Relaxed structures from a DFT study of V on Si's site at the quadruple Shockley stacking fault (4,4) on (0001) in SiC (P63mc); 4H polytype

They can include metastable forms, forms that only their symmetry keeps from distorting, and reference structures, such as a clean host or a free molecule. Many lattices were held, and may come from another functional. Learned potentials proposed many of the starting structures, and made any amorphous part.

A periodic cell with the fault and a point defect at one site (144 C, 143 Si and 1 V atoms, charge +1), relaxed in r2SCAN:
288
Lattice="9.2277 -5.3276 0 0 10.6552 0 0 0 30.1986" pbc="T T T"
Si 4.614 -2.664 0.008
Si 7.69 -2.664 0.008
Si 0 0 0.008
Si 3.076 0 0.008
Si 6.152 -0.001 0.008
Si 1.538 2.663 0.008
Si 4.614 2.663 0.008
Si 7.69 2.663 0.008
Si 0 5.327 0.008
Si 3.076 5.327 0.008
Si 6.152 5.327 0.008
Si 1.538 7.991 0.008
C 4.614 -2.664 1.901
C 7.69 -2.664 1.9
C 0 0 1.9
C 3.076 0 1.901
C 6.152 0 1.9
C 1.538 2.663 1.901
C 4.614 2.663 1.901
C 7.69 2.663 1.901
C 0 5.327 1.9
C 3.076 5.327 1.9
C 6.152 5.327 1.901
C 1.538 7.991 1.9
Si 6.152 -3.552 2.522
Si 1.538 -0.888 2.522
Si 4.614 -0.888 2.522
Si 7.69 -0.888 2.522
Si 0 1.775 2.522
Si 3.076 1.776 2.522
Si 6.152 1.775 2.522
Si 1.538 4.439 2.522
Si 4.614 4.439 2.522
Si 7.69 4.439 2.522
Si 0 7.103 2.522
Si 3.076 7.103 2.522
C 6.152 -3.552 4.411
C 1.538 -0.888 4.411
C 4.614 -0.888 4.411
C 7.69 -0.888 4.411
C 0 1.776 4.411
C 3.076 1.776 4.411
C 6.152 1.776 4.411
C 1.538 4.44 4.411
C 4.614 4.439 4.411
C 7.69 4.439 4.411
C 0 7.103 4.411
C 3.076 7.103 4.411
Si 7.69 -4.44 5.038
Si 3.076 -1.776 5.038
Si 6.152 -1.776 5.038
Si 1.538 0.888 5.038
Si 4.614 0.888 5.038
Si 7.69 0.888 5.038
Si 0 3.552 5.038
Si 3.076 3.552 5.038
Si 6.152 3.552 5.038
Si 1.538 6.215 5.038
Si 4.614 6.215 5.038
Si 0 8.879 5.038
C 7.69 -4.44 6.935
C 3.076 -1.776 6.934
C 6.153 -1.776 6.934
C 1.538 0.888 6.934
C 4.614 0.887 6.934
C 7.69 0.888 6.935
C 0 3.552 6.934
C 3.076 3.552 6.934
C 6.152 3.551 6.934
C 1.538 6.216 6.935
C 4.614 6.216 6.934
C 0 8.879 6.935
Si 6.152 -3.552 7.553
Si 1.538 -0.889 7.551
Si 4.615 -0.889 7.551
Si 7.69 -0.888 7.552
Si 0 1.776 7.551
Si 3.076 1.776 7.551
Si 6.153 1.775 7.551
Si 1.538 4.44 7.551
Si 4.614 4.44 7.551
Si 7.69 4.439 7.552
Si 0 7.103 7.553
Si 3.076 7.103 7.552
C 6.152 -3.552 9.446
C 4.615 -0.889 9.445
C 7.691 -0.888 9.446
C 0 1.776 9.445
C 3.076 1.776 9.445
C 6.153 1.775 9.445
C 1.538 4.44 9.445
C 4.615 4.44 9.445
C 7.69 4.439 9.446
C 0 7.103 9.447
C 3.076 7.104 9.446
C 1.538 9.766 9.445
Si 4.615 -2.665 10.066
Si 7.689 -2.664 10.066
Si 0 0 10.062
Si 3.076 -0.002 10.059
Si 6.153 -0.001 10.062
Si 1.537 2.665 10.059
Si 4.616 2.664 10.059
Si 7.691 2.664 10.066
Si 0 5.328 10.066
Si 3.076 5.328 10.062
Si 6.153 5.328 10.066
Si 1.538 7.99 10.066
C 4.614 -2.664 11.962
C 7.69 -2.663 11.961
C 3.076 -0.003 11.957
C 6.154 -0.001 11.96
C 1.536 2.665 11.957
C 4.617 2.665 11.957
C 7.691 2.664 11.962
C 0 5.327 11.961
C 3.076 5.329 11.96
C 6.153 5.328 11.962
C 9.227 5.327 11.96
C 1.539 7.991 11.961
Si 7.689 -4.438 12.582
Si 6.151 -1.778 12.582
Si 9.224 -1.774 12.582
Si 1.54 0.889 12.556
Si 4.613 0.889 12.556
Si 7.691 0.89 12.582
Si 3.076 3.55 12.556
Si 6.157 3.554 12.582
Si 1.536 6.215 12.582
Si 4.616 6.216 12.582
Si 0.002 8.877 12.582
Si 3.076 8.874 12.582
C 7.689 -4.439 14.474
C 6.152 -1.777 14.474
C 9.223 -1.773 14.475
C 1.509 0.87 14.465
C 4.644 0.87 14.465
C 7.691 0.889 14.474
C 3.076 3.586 14.465
C 6.157 3.555 14.476
C 1.537 6.216 14.474
C 4.616 6.216 14.474
C 0 8.878 14.474
C 3.076 8.874 14.475
Si 6.152 -3.552 15.112
Si 9.207 -3.538 15.119
Si 4.613 -0.914 15.119
Si 7.685 -0.885 15.112
V 3.077 1.776 15.113
Si 6.174 1.79 15.119
Si 7.696 4.443 15.112
Si 1.516 4.451 15.119
Si 4.637 4.451 15.119
Si 0 7.104 15.112
Si 3.076 7.097 15.112
Si 1.54 9.742 15.119
C 6.152 -3.552 17.001
C 9.223 -3.551 17.003
C 4.616 -0.893 17.003
C 7.69 -0.888 17.002
C 3.076 1.776 17.023
C 6.158 1.777 17.003
C 1.535 4.444 17.003
C 4.618 4.444 17.003
C 7.69 4.44 17.002
C 0 7.103 17.001
C 3.076 7.103 17.001
C 1.536 9.762 17.003
Si 6.157 -1.78 17.636
Si 9.224 -1.774 17.638
Si 1.511 0.872 17.636
Si 4.642 0.872 17.636
Si 7.696 0.886 17.636
Si 9.223 3.548 17.636
Si 3.076 3.583 17.636
Si 6.156 3.554 17.638
Si 1.537 6.222 17.636
Si 4.615 6.222 17.636
Si 7.684 6.213 17.636
Si 3.076 8.875 17.638
C 7.689 -4.44 19.515
C 3.076 -1.777 19.515
C 6.153 -1.777 19.515
C 1.538 0.888 19.512
C 4.614 0.888 19.512
C 7.691 0.888 19.515
C 0 3.552 19.515
C 3.076 3.552 19.512
C 6.153 3.552 19.515
C 1.538 6.216 19.515
C 4.614 6.216 19.515
C 0 8.879 19.515
Si 4.615 -2.664 20.149
Si 7.69 -2.665 20.149
Si 3.076 -0.002 20.147
Si 6.156 -0.002 20.149
Si 1.536 2.665 20.147
Si 4.616 2.665 20.147
Si 7.69 2.663 20.149
Si 0.001 5.328 20.149
Si 3.076 5.332 20.149
Si 6.152 5.328 20.149
Si 9.224 5.325 20.149
Si 1.537 7.991 20.149
C 4.614 -2.664 22.029
C 7.69 -2.664 22.029
C 0.001 0 22.028
C 3.076 0 22.026
C 6.151 0 22.028
C 1.538 2.664 22.026
C 4.614 2.664 22.026
C 7.69 2.664 22.029
C 0 5.328 22.029
C 3.076 5.327 22.028
C 6.152 5.327 22.029
C 1.538 7.991 22.029
Si 6.152 -3.552 22.66
Si 1.538 -0.888 22.66
Si 4.614 -0.888 22.66
Si 7.69 -0.888 22.66
Si 0 1.776 22.66
Si 3.076 1.776 22.659
Si 6.152 1.776 22.66
Si 1.538 4.44 22.66
Si 4.614 4.44 22.659
Si 7.69 4.44 22.66
Si 0 7.104 22.661
Si 3.076 7.104 22.66
C 6.152 -3.552 24.541
C 1.539 -0.888 24.54
C 4.614 -0.888 24.54
C 7.69 -0.888 24.541
C 0 1.776 24.54
C 3.076 1.776 24.54
C 6.152 1.776 24.54
C 1.538 4.439 24.54
C 4.614 4.439 24.54
C 7.69 4.44 24.541
C 0 7.103 24.541
C 3.076 7.103 24.541
Si 7.69 -4.44 25.176
Si 3.076 -1.776 25.175
Si 6.152 -1.776 25.176
Si 1.538 0.888 25.175
Si 4.614 0.888 25.175
Si 7.69 0.888 25.176
Si 0 3.552 25.175
Si 3.076 3.551 25.175
Si 6.152 3.552 25.175
Si 1.538 6.215 25.175
Si 4.614 6.215 25.176
Si 0.001 8.879 25.175
C 7.69 -4.44 27.064
C 3.076 -1.776 27.064
C 6.152 -1.776 27.064
C 1.538 0.888 27.064
C 4.614 0.888 27.064
C 7.69 0.888 27.064
C 0 3.551 27.064
C 3.076 3.551 27.064
C 6.152 3.551 27.064
C 1.538 6.215 27.064
C 4.614 6.215 27.064
C 0 8.879 27.064
Si 6.152 -3.552 27.691
Si 1.538 -0.888 27.691
Si 4.614 -0.888 27.691
Si 7.69 -0.888 27.691
Si 0 1.775 27.691
Si 3.076 1.775 27.691
Si 6.152 1.775 27.691
Si 1.538 4.439 27.691
Si 4.614 4.439 27.691
Si 7.69 4.439 27.691
Si 0 7.103 27.691
Si 3.076 7.103 27.691
C 6.152 -3.552 29.575
C 1.538 -0.888 29.575
C 4.614 -0.889 29.575
C 7.69 -0.888 29.575
C 0 1.775 29.575
C 3.076 1.775 29.575
C 6.152 1.775 29.575
C 1.538 4.439 29.575
C 4.614 4.439 29.575
C 7.69 4.439 29.575
C 0 7.103 29.575
C 3.076 7.103 29.575

A periodic cell with the fault and a point defect at one site (144 C, 143 Si and 1 V atoms, charge +1), relaxed in r2SCAN:
288
Lattice="9.2277 -5.3276 0 0 10.6552 0 0 0 30.1986" pbc="T T T"
Si 7.69 -2.665 0.009
Si 3.076 -0.001 0.009
Si 6.152 -0.002 0.009
Si 1.538 2.662 0.01
Si 4.614 2.662 0.009
Si 7.69 2.662 0.01
Si 0 5.326 0.01
Si 3.076 5.326 0.009
Si 6.152 5.326 0.009
Si 1.538 7.99 0.009
Si 4.614 7.99 0.01
Si 0.001 10.654 0.01
C 7.69 -2.665 1.901
C 3.076 -0.001 1.901
C 6.152 -0.001 1.901
C 1.538 2.662 1.901
C 4.614 2.662 1.901
C 7.69 2.662 1.901
C 0 5.326 1.901
C 3.076 5.326 1.901
C 6.152 5.326 1.901
C 1.538 7.99 1.901
C 4.614 7.99 1.901
C 0 10.654 1.901
Si 4.614 -0.889 2.525
Si 7.69 -0.889 2.525
Si 0 1.774 2.525
Si 3.076 1.774 2.525
Si 6.152 1.774 2.525
Si 1.538 4.438 2.525
Si 4.614 4.438 2.525
Si 7.69 4.438 2.525
Si 0 7.102 2.525
Si 3.076 7.102 2.525
Si 6.152 7.102 2.525
Si 1.538 9.766 2.525
C 4.614 -0.889 4.412
C 7.689 -0.889 4.412
C 0 1.775 4.412
C 3.076 1.775 4.412
C 6.152 1.774 4.412
C 1.538 4.438 4.412
C 4.613 4.438 4.412
C 7.689 4.438 4.412
C 0 7.102 4.412
C 3.076 7.102 4.412
C 6.151 7.102 4.412
C 1.538 9.766 4.412
Si 6.152 -1.777 5.041
Si 1.538 0.887 5.041
Si 4.614 0.887 5.041
Si 7.689 0.887 5.041
Si 0 3.55 5.041
Si 3.076 3.55 5.041
Si 6.151 3.55 5.041
Si 1.538 6.214 5.041
Si 4.614 6.214 5.041
Si 7.689 6.214 5.041
Si 0 8.878 5.04
Si 3.076 8.878 5.04
C 6.152 -1.777 6.936
C 1.538 0.887 6.936
C 4.614 0.887 6.936
C 7.689 0.887 6.936
C 0 3.551 6.936
C 3.076 3.551 6.936
C 6.151 3.551 6.936
C 1.538 6.214 6.936
C 4.613 6.214 6.936
C 7.689 6.214 6.936
C 0 8.878 6.936
C 3.075 8.878 6.936
Si 4.614 -0.889 7.556
Si 7.689 -0.889 7.556
Si 0 1.775 7.555
Si 3.076 1.775 7.555
Si 6.152 1.775 7.556
Si 1.538 4.438 7.556
Si 4.614 4.439 7.556
Si 7.689 4.438 7.556
Si 0 7.102 7.556
Si 3.076 7.102 7.556
Si 6.151 7.102 7.556
Si 1.538 9.766 7.555
C 6.152 -3.553 9.448
C 4.614 -0.889 9.448
C 7.69 -0.889 9.448
C 0 1.775 9.447
C 3.076 1.775 9.447
C 6.152 1.775 9.448
C 1.538 4.439 9.448
C 4.614 4.439 9.448
C 7.69 4.439 9.448
C 0 7.103 9.448
C 3.076 7.103 9.447
C 1.538 9.766 9.447
Si 4.614 -2.665 10.068
Si 7.69 -2.665 10.068
Si 3.076 -0.001 10.067
Si 6.152 -0.001 10.068
Si 1.538 2.663 10.067
Si 4.614 2.663 10.068
Si 7.69 2.663 10.068
Si 0 5.327 10.068
Si 3.076 5.327 10.068
Si 6.152 5.327 10.068
Si 1.538 7.99 10.068
Si 0 10.654 10.067
C 4.615 -2.664 11.962
C 7.69 -2.664 11.962
C 0 0 11.962
C 3.076 0 11.962
C 6.152 -0.001 11.962
C 1.538 2.664 11.962
C 4.614 2.664 11.962
C 7.689 2.663 11.962
C 0 5.328 11.962
C 3.076 5.328 11.962
C 6.152 5.327 11.962
C 1.538 7.991 11.962
Si 3.077 -1.777 12.578
Si 6.152 -1.776 12.582
Si 1.538 0.888 12.574
Si 4.616 0.888 12.578
Si 7.69 0.888 12.582
Si 0 3.553 12.578
Si 3.077 3.553 12.578
Si 6.152 3.551 12.582
Si 1.538 6.215 12.582
Si 4.614 6.215 12.582
Si 7.688 6.215 12.578
Si -0.001 8.878 12.578
C 3.079 -1.777 14.475
C 6.153 -1.776 14.476
C 1.539 0.888 14.482
C 4.617 0.886 14.475
C 7.69 0.888 14.476
C 0.001 3.554 14.475
C 3.076 3.554 14.475
C 6.152 3.551 14.476
C 9.226 3.55 14.475
C 1.538 6.216 14.476
C 4.614 6.216 14.476
C 7.688 6.214 14.475
Si 6.15 -3.551 15.102
Si 9.219 -3.547 15.079
Si 4.617 -0.89 15.101
Si 7.689 -0.886 15.102
Si 3.086 1.781 15.079
Si 6.155 1.776 15.102
Si 1.539 4.443 15.102
Si 4.616 4.441 15.102
Si 7.688 4.438 15.101
Si 0 7.101 15.102
Si 3.077 7.101 15.102
Si 1.538 9.757 15.079
C 9.185 -3.527 16.986
C 4.619 -0.891 16.998
C 7.689 -0.885 16.999
C 3.12 1.8 16.986
C 6.156 1.775 16.999
C 9.227 1.773 16.999
C 1.539 4.445 16.998
C 4.616 4.443 16.999
C 7.686 4.437 16.998
C 3.079 7.101 16.999
C 6.149 7.103 16.999
C 1.539 9.717 16.985
Si 3.101 -1.79 17.637
Si 6.158 -1.779 17.63
V 1.539 0.888 17.586
Si 4.639 0.874 17.637
Si 7.691 0.888 17.631
Si 6.148 3.549 17.63
Si 9.204 3.538 17.637
Si 0.001 3.58 17.637
Si 3.077 3.58 17.637
Si 1.539 6.221 17.63
Si 4.615 6.215 17.631
Si 7.666 6.201 17.637
C 6.154 -1.777 19.513
C 9.227 -1.772 19.514
C 1.539 0.888 19.516
C 4.62 0.887 19.514
C 7.691 0.888 19.513
C 9.226 3.547 19.514
C 3.079 3.556 19.514
C 6.152 3.551 19.513
C 1.539 6.216 19.513
C 4.615 6.215 19.514
C 7.686 6.215 19.514
C 3.079 8.875 19.514
Si 4.62 -2.668 20.15
Si 7.688 -2.663 20.148
Si 3.098 -0.013 20.144
Si 6.159 -0.003 20.15
Si 1.539 2.688 20.145
Si 4.618 2.665 20.148
Si 7.686 2.66 20.15
Si 0 5.334 20.15
Si 3.078 5.334 20.15
Si 6.147 5.325 20.15
Si 9.207 5.315 20.145
Si 1.539 7.988 20.148
C 4.616 -2.665 22.028
C 7.691 -2.665 22.027
C 0.002 0 22.023
C 3.076 0 22.023
C 6.154 -0.001 22.028
C 1.539 2.662 22.023
C 4.615 2.663 22.027
C 7.69 2.663 22.028
C 0.001 5.328 22.028
C 3.077 5.328 22.028
C 6.152 5.327 22.028
C 1.539 7.991 22.027
Si 6.153 -3.553 22.661
Si 4.618 -0.89 22.66
Si 7.691 -0.889 22.661
Si 0 1.776 22.658
Si 3.079 1.776 22.658
Si 6.153 1.775 22.661
Si 1.539 4.442 22.66
Si 4.615 4.439 22.661
Si 7.688 4.438 22.66
Si 0.001 7.103 22.661
Si 3.077 7.103 22.661
Si 1.539 9.765 22.658
C 6.153 -3.553 24.54
C 1.539 -0.888 24.537
C 4.614 -0.888 24.539
C 7.691 -0.889 24.54
C 0.002 1.775 24.538
C 3.077 1.775 24.538
C 6.153 1.775 24.54
C 1.539 4.438 24.539
C 4.615 4.439 24.54
C 7.692 4.439 24.539
C 0.001 7.103 24.54
C 3.077 7.103 24.54
Si 7.691 -4.44 25.176
Si 3.077 -1.777 25.176
Si 6.153 -1.777 25.177
Si 1.539 0.887 25.175
Si 4.615 0.887 25.176
Si 7.691 0.887 25.177
Si 0.001 3.55 25.176
Si 3.077 3.55 25.176
Si 6.153 3.551 25.176
Si 1.539 6.215 25.176
Si 4.615 6.215 25.177
Si 0.001 8.878 25.176
C 7.691 -4.441 27.063
C 3.077 -1.777 27.063
C 6.152 -1.777 27.064
C 1.539 0.887 27.062
C 4.615 0.887 27.063
C 7.691 0.887 27.064
C 0.001 3.55 27.063
C 3.077 3.55 27.063
C 6.153 3.55 27.064
C 1.539 6.214 27.064
C 4.615 6.214 27.064
C 0.001 8.878 27.063
Si 6.153 -3.553 27.692
Si 1.539 -0.889 27.692
Si 4.615 -0.889 27.692
Si 7.691 -0.889 27.692
Si 0.001 1.774 27.692
Si 3.077 1.774 27.692
Si 6.153 1.774 27.692
Si 1.539 4.438 27.692
Si 4.615 4.438 27.692
Si 7.691 4.438 27.692
Si 0.001 7.102 27.692
Si 3.077 7.102 27.692
C 4.614 -0.889 29.575
C 7.69 -0.89 29.575
C 0.001 1.774 29.575
C 3.076 1.774 29.575
C 6.152 1.774 29.575
C 1.538 4.438 29.575
C 4.614 4.438 29.575
C 7.69 4.438 29.575
C 0.001 7.102 29.575
C 3.076 7.102 29.575
C 6.152 7.102 29.575
C 1.538 9.766 29.575

A periodic cell with the fault and a point defect at one site (144 C, 143 Si and 1 V atoms, charge +1), relaxed in r2SCAN:
288
Lattice="9.2277 -5.3276 0 0 10.6552 0 0 0 30.1986" pbc="T T T"
Si 4.614 -2.664 0.005
Si 7.69 -2.664 0.005
Si 0 -0.001 0.005
Si 3.076 -0.001 0.005
Si 6.152 -0.001 0.005
Si 1.538 2.663 0.005
Si 4.614 2.663 0.005
Si 7.69 2.663 0.005
Si 0 5.327 0.005
Si 3.076 5.327 0.005
Si 6.152 5.327 0.005
Si 1.538 7.991 0.005
C 4.614 -2.664 1.9
C 7.69 -2.664 1.9
C 0 -0.001 1.9
C 3.076 0 1.9
C 6.152 0 1.9
C 1.538 2.663 1.9
C 4.614 2.663 1.9
C 7.69 2.663 1.9
C 0 5.327 1.9
C 3.076 5.327 1.9
C 6.152 5.327 1.9
C 1.538 7.991 1.9
Si 6.152 -3.552 2.519
Si 1.538 -0.889 2.519
Si 4.614 -0.889 2.519
Si 7.69 -0.888 2.519
Si 0 1.775 2.519
Si 3.076 1.775 2.519
Si 6.152 1.775 2.519
Si 1.538 4.439 2.519
Si 4.614 4.439 2.519
Si 7.69 4.439 2.519
Si 0 7.103 2.519
Si 3.076 7.103 2.519
C 6.152 -3.552 4.41
C 1.538 -0.889 4.41
C 4.614 -0.889 4.41
C 7.69 -0.888 4.41
C 0 1.776 4.41
C 3.076 1.776 4.41
C 6.152 1.776 4.41
C 1.538 4.439 4.41
C 4.614 4.44 4.41
C 7.69 4.439 4.41
C 0 7.103 4.41
C 3.076 7.103 4.41
Si 7.689 -4.44 5.034
Si 3.076 -1.777 5.034
Si 6.152 -1.776 5.035
Si 1.538 0.888 5.033
Si 4.615 0.887 5.034
Si 7.69 0.887 5.036
Si 0 3.552 5.034
Si 3.076 3.552 5.034
Si 6.152 3.551 5.035
Si 1.538 6.215 5.035
Si 4.614 6.215 5.036
Si 0 8.879 5.034
C 7.689 -4.44 6.933
C 3.077 -1.777 6.933
C 6.152 -1.776 6.934
C 1.538 0.888 6.933
C 4.615 0.888 6.933
C 7.69 0.888 6.935
C -0.001 3.552 6.933
C 3.076 3.552 6.933
C 6.151 3.551 6.934
C 1.538 6.216 6.934
C 4.614 6.215 6.935
C -0.001 8.878 6.933
Si 9.226 -3.551 7.544
Si 4.614 -0.888 7.547
Si 3.078 1.777 7.544
Si 1.538 4.44 7.547
Si 7.689 4.439 7.547
Si 1.538 9.765 7.544
Si 6.151 -3.552 7.552
Si 7.689 -0.887 7.552
Si 6.153 1.776 7.552
Si 4.614 4.44 7.552
Si 0 7.102 7.552
Si 3.076 7.102 7.552
C 6.151 -3.551 9.446
C 9.225 -3.55 9.441
C 4.615 -0.889 9.444
C 7.689 -0.888 9.446
C 3.078 1.777 9.441
C 6.152 1.776 9.446
C 1.538 4.441 9.444
C 4.614 4.44 9.447
C 7.688 4.439 9.444
C 0 7.103 9.446
C 3.075 7.103 9.446
C 1.538 9.764 9.441
Si 0.001 0.001 10.04
Si 3.074 0.001 10.04
Si 1.538 2.662 10.04
Si 7.685 -2.661 10.067
Si 6.152 0.002 10.069
Si 9.225 0 10.068
Si 4.618 2.666 10.067
Si 7.691 2.662 10.068
Si 3.078 5.327 10.068
Si 6.151 5.329 10.069
Si 1.538 7.986 10.067
Si 4.612 7.99 10.068
C 3.104 -0.017 11.95
C 1.538 2.697 11.95
C 9.198 5.31 11.949
C 7.684 -2.661 11.961
C 6.152 0.001 11.961
C 9.226 0 11.961
C 4.618 2.667 11.961
C 7.69 2.662 11.961
C 3.077 5.328 11.961
C 6.15 5.329 11.961
C 1.537 7.985 11.961
C 4.613 7.99 11.961
Si 7.668 -4.424 12.601
Si 6.145 -1.773 12.593
Si 9.203 -1.765 12.6
V 1.537 0.888 12.59
Si 4.634 0.903 12.601
Si 7.689 0.888 12.594
Si 3.099 3.562 12.601
Si 6.157 3.555 12.593
Si 1.537 6.209 12.593
Si 4.613 6.216 12.594
Si 0.002 8.853 12.601
Si 3.073 8.853 12.601
C 6.15 -1.775 14.476
C 9.225 -1.773 14.478
C 1.537 0.888 14.512
C 4.617 0.888 14.479
C 7.689 0.888 14.477
C 9.225 3.548 14.478
C 3.078 3.555 14.478
C 6.152 3.552 14.477
C 1.537 6.214 14.477
C 4.613 6.216 14.477
C 7.685 6.216 14.478
C 3.077 8.876 14.478
Si 9.204 -3.538 15.12
Si 4.615 -0.889 15.117
Si 7.684 -0.884 15.118
Si 3.099 1.789 15.121
Si 6.157 1.778 15.118
Si 9.226 1.769 15.118
Si 1.537 4.442 15.117
Si 4.618 4.444 15.118
Si 7.687 4.439 15.117
Si 3.076 7.097 15.118
Si 6.145 7.106 15.118
Si 1.537 9.74 15.121
C 6.151 -3.551 17.003
C 9.226 -3.551 17.003
C 4.613 -0.888 17.001
C 7.689 -0.888 17.002
C 3.077 1.777 17.003
C 6.152 1.776 17.003
C 1.538 4.44 17.001
C 4.614 4.44 17.003
C 7.689 4.44 17.001
C -0.001 7.103 17.003
C 3.076 7.103 17.002
C 1.537 9.766 17.003
Si 3.078 -1.778 17.635
Si 6.151 -1.776 17.635
Si 1.537 0.888 17.633
Si 4.617 0.886 17.635
Si 7.689 0.888 17.635
Si 9.224 3.55 17.635
Si -0.001 3.555 17.635
Si 3.076 3.555 17.635
Si 6.151 3.552 17.635
Si 1.538 6.216 17.635
Si 4.613 6.216 17.635
Si 7.686 6.214 17.635
C 7.69 -4.44 19.514
C 3.076 -1.776 19.514
C 6.151 -1.776 19.514
C 1.538 0.888 19.511
C 4.613 0.888 19.514
C 7.69 0.888 19.515
C 0 3.551 19.513
C 3.076 3.551 19.514
C 6.152 3.552 19.514
C 1.538 6.215 19.514
C 4.614 6.215 19.514
C 0 8.879 19.514
Si 4.614 -2.664 20.146
Si 7.689 -2.664 20.146
Si 0 0 20.145
Si 3.076 0 20.145
Si 6.152 0 20.146
Si 1.538 2.664 20.145
Si 4.614 2.664 20.146
Si 7.689 2.663 20.146
Si 0 5.328 20.146
Si 3.076 5.328 20.146
Si 6.151 5.327 20.146
Si 1.538 7.991 20.146
C 4.614 -2.664 22.028
C 7.69 -2.664 22.027
C 0 0 22.027
C 3.076 0 22.027
C 6.152 0 22.028
C 1.538 2.663 22.027
C 4.614 2.663 22.027
C 7.69 2.664 22.028
C 0 5.327 22.028
C 3.076 5.327 22.028
C 6.152 5.327 22.028
C 1.538 7.991 22.028
Si 6.152 -3.552 22.657
Si 1.538 -0.888 22.657
Si 4.614 -0.888 22.657
Si 7.69 -0.888 22.657
Si 0 1.776 22.657
Si 3.076 1.776 22.657
Si 6.152 1.776 22.657
Si 1.538 4.439 22.657
Si 4.614 4.439 22.657
Si 7.69 4.439 22.657
Si 0 7.103 22.657
Si 3.076 7.103 22.657
C 6.152 -3.552 24.54
C 1.538 -0.888 24.54
C 4.614 -0.888 24.54
C 7.69 -0.888 24.54
C 0 1.775 24.54
C 3.076 1.775 24.54
C 6.152 1.776 24.54
C 1.538 4.439 24.54
C 4.614 4.439 24.54
C 7.69 4.439 24.54
C 0 7.103 24.54
C 3.076 7.103 24.54
Si 7.69 -4.44 25.173
Si 3.076 -1.776 25.173
Si 6.152 -1.776 25.173
Si 1.538 0.888 25.173
Si 4.614 0.888 25.173
Si 7.69 0.888 25.173
Si 0 3.551 25.173
Si 3.076 3.551 25.173
Si 6.152 3.551 25.173
Si 1.538 6.215 25.173
Si 4.614 6.215 25.173
Si 0 8.879 25.173
C 7.69 -4.44 27.064
C 3.076 -1.776 27.064
C 6.152 -1.776 27.064
C 1.538 0.887 27.064
C 4.614 0.887 27.064
C 7.69 0.887 27.064
C 0 3.551 27.064
C 3.076 3.551 27.064
C 6.152 3.551 27.064
C 1.538 6.215 27.064
C 4.614 6.215 27.064
C 0 8.879 27.064
Si 6.152 -3.552 27.688
Si 1.538 -0.888 27.688
Si 4.614 -0.888 27.688
Si 7.69 -0.889 27.688
Si 0 1.775 27.688
Si 3.076 1.775 27.688
Si 6.152 1.775 27.688
Si 1.538 4.439 27.688
Si 4.614 4.439 27.688
Si 7.69 4.439 27.688
Si 0 7.103 27.688
Si 3.076 7.103 27.688
C 6.152 -3.552 29.575
C 1.538 -0.888 29.575
C 4.614 -0.889 29.574
C 7.69 -0.889 29.574
C 0 1.775 29.575
C 3.076 1.775 29.575
C 6.152 1.775 29.575
C 1.538 4.439 29.574
C 4.614 4.439 29.575
C 7.69 4.439 29.575
C 0 7.103 29.575
C 3.076 7.103 29.575
